Relaxed structures from a DFT study of HCO adsorbed on Si-terminated CoSi2(111)

They can include metastable forms and reference structures, such as a clean host or a free molecule. Learned potentials proposed many of the starting structures, and made any amorphous part.

A slab (CCo36HOSi72), relaxed in rev-vdW-DF2 with the first 54 atoms held:
111
Lattice="11.3475 0 0 -5.6737 9.8272 0 0 0 25" pbc="T T F"
Si 0 2.184 6
Si 3.783 2.184 6
Si 7.565 2.184 6
Si -1.891 5.46 6
Si 1.891 5.46 6
Si 5.674 5.46 6
Si -3.782 8.735 6
Si 0 8.735 6
Si 3.783 8.735 6
Co 1.891 1.092 6.772
Co 5.674 1.092 6.772
Co 9.456 1.092 6.772
Co 0 4.368 6.772
Co 3.783 4.368 6.772
Co 7.565 4.368 6.772
Co -1.891 7.643 6.772
Co 1.891 7.643 6.772
Co 5.674 7.643 6.772
Si 0 0 7.544
Si 3.783 0 7.544
Si 7.565 0 7.544
Si -1.891 3.276 7.544
Si 1.891 3.276 7.544
Si 5.674 3.276 7.544
Si -3.783 6.552 7.544
Si 0 6.552 7.544
Si 3.783 6.552 7.544
Si 1.891 1.092 9.088
Si 5.674 1.092 9.088
Si 9.456 1.092 9.088
Si 0 4.368 9.088
Si 3.783 4.368 9.088
Si 7.565 4.368 9.088
Si -1.891 7.643 9.088
Si 1.891 7.643 9.088
Si 5.674 7.643 9.088
Co 0 0 9.861
Co 3.783 0 9.861
Co 7.565 0 9.861
Co -1.891 3.276 9.861
Co 1.891 3.276 9.861
Co 5.674 3.276 9.861
Co -3.783 6.552 9.861
Co 0 6.552 9.861
Co 3.783 6.552 9.861
Si 0 2.184 10.633
Si 3.783 2.184 10.633
Si 7.565 2.184 10.633
Si -1.891 5.46 10.633
Si 1.891 5.46 10.633
Si 5.674 5.46 10.633
Si -3.782 8.735 10.633
Si 0 8.735 10.633
Si 3.783 8.735 10.633
Si -1.864 3.269 12.197
Si 1.918 3.257 12.188
Si 5.701 3.26 12.19
Si -3.75 6.54 12.193
Si 0.028 6.535 12.185
Si 3.812 6.537 12.188
Si -5.642 9.809 12.193
Si -1.866 9.805 12.193
Si 1.91 9.807 12.197
Co 0.025 2.167 12.932
Co 3.808 2.168 12.932
Co 7.588 2.17 12.938
Co 1.919 5.444 12.931
Co 5.701 5.445 12.932
Co -3.76 8.722 12.944
Co 3.809 8.722 12.932
Co -1.865 5.457 12.954
Co 0.015 8.713 12.953
Si 1.913 1.083 13.716
Si 5.692 1.076 13.714
Si 9.476 1.08 13.71
Si 0.022 4.36 13.7
Si 3.807 4.354 13.699
Si 7.588 4.36 13.714
Si -1.879 7.636 13.749
Si 1.908 7.628 13.7
Si 5.692 7.629 13.717
Si 0.024 2.178 15.245
Si 3.802 2.184 15.238
Si 1.938 5.432 15.238
Si 5.683 5.442 15.237
Si 3.799 8.717 15.245
Si 7.585 2.172 15.255
Si -1.864 5.48 15.274
Si -3.773 8.729 15.261
Si -0.005 8.701 15.274
Co 1.905 1.082 16.026
Co 5.691 1.07 16.017
Co 9.479 1.079 16.014
Co 0.018 4.367 15.995
Co 3.812 4.35 16.006
Co 7.592 4.363 16.017
Co 1.901 7.627 15.995
Co 5.688 7.636 16.026
Co -1.912 7.655 16.158
Si 0 -0.001 16.7
Si 3.799 0.073 16.696
Si -1.87 3.258 16.669
Si 1.901 3.277 16.692
Si 5.694 3.264 16.698
Si 0.09 6.499 16.74
Si 3.785 6.542 16.692
Si 7.51 6.5 16.697
Si 1.917 9.817 16.669
C -1.656 7.507 17.992
O -0.564 6.878 18.375
H -2.257 7.85 18.855

A slab (CCo36HOSi72), relaxed in rev-vdW-DF2 with the first 54 atoms held:
111
Lattice="11.3475 0 0 -5.6737 9.8272 0 0 0 25" pbc="T T F"
Si 0 2.184 6
Si 3.783 2.184 6
Si 7.565 2.184 6
Si -1.891 5.46 6
Si 1.891 5.46 6
Si 5.674 5.46 6
Si -3.782 8.735 6
Si 0 8.735 6
Si 3.783 8.735 6
Co 1.891 1.092 6.772
Co 5.674 1.092 6.772
Co 9.456 1.092 6.772
Co 0 4.368 6.772
Co 3.783 4.368 6.772
Co 7.565 4.368 6.772
Co -1.891 7.643 6.772
Co 1.891 7.643 6.772
Co 5.674 7.643 6.772
Si 0 0 7.544
Si 3.783 0 7.544
Si 7.565 0 7.544
Si -1.891 3.276 7.544
Si 1.891 3.276 7.544
Si 5.674 3.276 7.544
Si -3.783 6.552 7.544
Si 0 6.552 7.544
Si 3.783 6.552 7.544
Si 1.891 1.092 9.088
Si 5.674 1.092 9.088
Si 9.456 1.092 9.088
Si 0 4.368 9.088
Si 3.783 4.368 9.088
Si 7.565 4.368 9.088
Si -1.891 7.643 9.088
Si 1.891 7.643 9.088
Si 5.674 7.643 9.088
Co 0 0 9.861
Co 3.783 0 9.861
Co 7.565 0 9.861
Co -1.891 3.276 9.861
Co 1.891 3.276 9.861
Co 5.674 3.276 9.861
Co -3.783 6.552 9.861
Co 0 6.552 9.861
Co 3.783 6.552 9.861
Si 0 2.184 10.633
Si 3.783 2.184 10.633
Si 7.565 2.184 10.633
Si -1.891 5.46 10.633
Si 1.891 5.46 10.633
Si 5.674 5.46 10.633
Si -3.782 8.735 10.633
Si 0 8.735 10.633
Si 3.783 8.735 10.633
Si -1.854 3.253 12.195
Si 1.92 3.26 12.178
Si 5.711 3.26 12.184
Si -3.738 6.534 12.197
Si 0.018 6.527 12.194
Si 3.811 6.529 12.192
Si -5.641 9.808 12.193
Si -1.86 9.81 12.194
Si 1.924 9.81 12.191
Co 0.034 2.165 12.949
Co 3.81 2.166 12.931
Co 7.597 2.169 12.944
Co 1.899 5.444 12.937
Co 5.72 5.451 12.927
Co -3.751 8.719 12.942
Co 0.029 8.716 12.934
Co 3.81 8.716 12.943
Co -1.867 5.428 12.958
Si 1.922 1.082 13.712
Si 5.691 1.081 13.691
Si 9.482 1.081 13.71
Si 0.021 4.344 13.737
Si 7.576 4.348 13.74
Si 3.81 4.361 13.654
Si -1.867 7.623 13.715
Si 1.91 7.629 13.71
Si 5.702 7.63 13.713
Si 3.815 2.224 15.237
Si 1.88 5.456 15.248
Si 3.813 8.74 15.25
Si 0.024 2.162 15.261
Si 7.606 2.159 15.26
Si -1.874 5.404 15.282
Si 5.697 5.451 15.251
Si -3.744 8.733 15.259
Si 0.022 8.719 15.251
Co 1.945 1.108 16.014
Co 5.691 1.085 15.98
Co 9.491 1.079 16.019
Co 3.793 4.465 15.954
Co -1.867 7.604 16.016
Co 1.909 7.64 16.02
Co 5.714 7.643 16.021
Co 0.057 4.328 16.063
Co 7.537 4.327 16.066
Si -1.883 3.272 16.715
Si -3.76 6.537 16.692
Si 0.015 6.541 16.695
Si 3.812 6.611 16.653
Si -5.63 9.825 16.689
Si -1.859 9.794 16.655
Si 1.896 9.826 16.689
Si 1.969 3.239 16.82
Si 5.628 3.23 16.792
C 3.528 4.052 17.852
O 4.668 3.397 18.256
H 3.106 4.657 18.674

A slab (CCo36HOSi72), relaxed in rev-vdW-DF2 with the first 54 atoms held:
111
Lattice="11.3475 0 0 -5.6737 9.8272 0 0 0 25" pbc="T T F"
Si 0 2.184 6
Si 3.783 2.184 6
Si 7.565 2.184 6
Si -1.891 5.46 6
Si 1.891 5.46 6
Si 5.674 5.46 6
Si -3.782 8.735 6
Si 0 8.735 6
Si 3.783 8.735 6
Co 1.891 1.092 6.772
Co 5.674 1.092 6.772
Co 9.456 1.092 6.772
Co 0 4.368 6.772
Co 3.783 4.368 6.772
Co 7.565 4.368 6.772
Co -1.891 7.643 6.772
Co 1.891 7.643 6.772
Co 5.674 7.643 6.772
Si 0 0 7.544
Si 3.783 0 7.544
Si 7.565 0 7.544
Si -1.891 3.276 7.544
Si 1.891 3.276 7.544
Si 5.674 3.276 7.544
Si -3.783 6.552 7.544
Si 0 6.552 7.544
Si 3.783 6.552 7.544
Si 1.891 1.092 9.088
Si 5.674 1.092 9.088
Si 9.456 1.092 9.088
Si 0 4.368 9.088
Si 3.783 4.368 9.088
Si 7.565 4.368 9.088
Si -1.891 7.643 9.088
Si 1.891 7.643 9.088
Si 5.674 7.643 9.088
Co 0 0 9.861
Co 3.783 0 9.861
Co 7.565 0 9.861
Co -1.891 3.276 9.861
Co 1.891 3.276 9.861
Co 5.674 3.276 9.861
Co -3.783 6.552 9.861
Co 0 6.552 9.861
Co 3.783 6.552 9.861
Si 0 2.184 10.633
Si 3.783 2.184 10.633
Si 7.565 2.184 10.633
Si -1.891 5.46 10.633
Si 1.891 5.46 10.633
Si 5.674 5.46 10.633
Si -3.782 8.735 10.633
Si 0 8.735 10.633
Si 3.783 8.735 10.633
Si -1.861 3.272 12.194
Si 1.919 3.259 12.178
Si 5.705 3.257 12.194
Si -3.745 6.521 12.197
Si 0.038 6.531 12.195
Si 3.816 6.533 12.192
Si -5.641 9.813 12.192
Si -1.859 9.802 12.184
Si 1.923 9.807 12.191
Co 0.017 2.184 12.938
Co 3.812 2.169 12.931
Co 7.596 2.168 12.934
Co 1.924 5.44 12.949
Co 5.703 5.44 12.942
Co -3.752 8.7 12.927
Co 0.029 8.715 12.944
Co 3.813 8.721 12.943
Co -1.852 5.454 12.958
Si 1.911 1.071 13.655
Si 5.692 1.082 13.691
Si 9.478 1.083 13.71
Si 3.807 4.346 13.713
Si 0.031 4.361 13.737
Si 7.595 4.357 13.715
Si -1.869 7.643 13.74
Si 1.914 7.626 13.71
Si 5.699 7.626 13.713
Si 3.764 2.136 15.238
Si -0.002 2.195 15.248
Si 3.793 8.706 15.25
Si 7.59 2.173 15.251
Si 1.922 5.449 15.261
Si 5.695 5.427 15.259
Si -1.835 5.472 15.282
Si -3.764 8.719 15.251
Si 0.042 8.712 15.26
Co 1.812 1.034 15.955
Co 5.688 1.08 15.98
Co 9.468 1.078 16.02
Co 3.795 4.313 16.015
Co 7.611 4.367 16.016
Co 1.92 7.62 16.019
Co 5.693 7.609 16.021
Co 0.062 4.338 16.063
Co -1.87 7.688 16.066
Si -1.875 3.268 16.695
Si 5.718 3.264 16.655
Si -3.759 6.539 16.692
Si 0.007 6.546 16.715
Si 3.806 6.515 16.689
Si 1.895 9.823 16.689
Si 5.636 9.772 16.654
Si 3.8 0.062 16.792
Si 1.962 3.227 16.82
C 2.037 1.467 17.853
O 3.174 0.808 18.257
H 1.303 1.53 18.676
